Relaxed crystal structures

Ag2Se (Fm-3m), relaxed in r2SCAN:
{"group": "Fm-3m", "cell": {"a": 6.392}, "sites": [["Ag", "8c", 0.25, 0.25, 0.25], ["Se", "4a", 0, 0, 0]]}

Ag2Se (Cmce), relaxed in r2SCAN:
{"group": "Cmce", "cell": {"a": 4.853, "b": 7.402, "c": 6.935}, "sites": [["Ag", "8f", 0, 0.1558, 0.3685], ["Se", "4a", 0, 0, 0]]}

Ag2Se (P6222), relaxed in r2SCAN:
{"group": "P6_222", "cell": {"a": 5.036, "c": 7.798}, "sites": [["Ag", "6j", 0.1674, 0.3348, 0.5], ["Se", "3d", 0.5, 0, 0.5]]}

AgSe (P63/mmc), relaxed in r2SCAN:
{"group": "P6_3/mmc", "cell": {"a": 3.805, "c": 13.271}, "sites": [["Ag", "2a", 0, 0, 0], ["Ag", "2c", "1/3", "2/3", 0.25], ["Se", "4f", "1/3", "2/3", 0.6201]]}

Ag2Se (I41/acd), no spin, relaxed in r2SCAN:
{"group": "I4_1/acd", "origin": 2, "cell": {"a": 7.211, "c": 9.677}, "sites": [["Ag", "16f", 0.1433, 0.3933, 0.125], ["Se", "8a", 0, 0.25, 0.375]]}

Ag2Se (C2/c), relaxed in r2SCAN:
{"group": "I2/a", "cell": {"a": 7.003, "b": 10.311, "c": 6.812, "beta": 87.28}, "sites": [["Ag", "4e", 0.25, 0.0492, 0], ["Ag", "4e", 0.25, 0.3368, 0], ["Ag", "8f", 0.1051, 0.5942, 0.1644], ["Se", "8f", 0.0231, 0.8531, 0.2287]]}

AgSe2 (Pnnm), relaxed in r2SCAN:
{"group": "Pnnm", "cell": {"a": 5.269, "b": 6.597, "c": 4.063}, "sites": [["Ag", "2a", 0, 0, 0], ["Se", "4g", 0.1741, 0.3939, 0]]}

Ag2Se (Fm-3m), relaxed in HSE06:
{"group": "Fm-3m", "cell": {"a": 6.423}, "sites": [["Ag", "8c", 0.25, 0.25, 0.25], ["Se", "4a", 0, 0, 0]]}
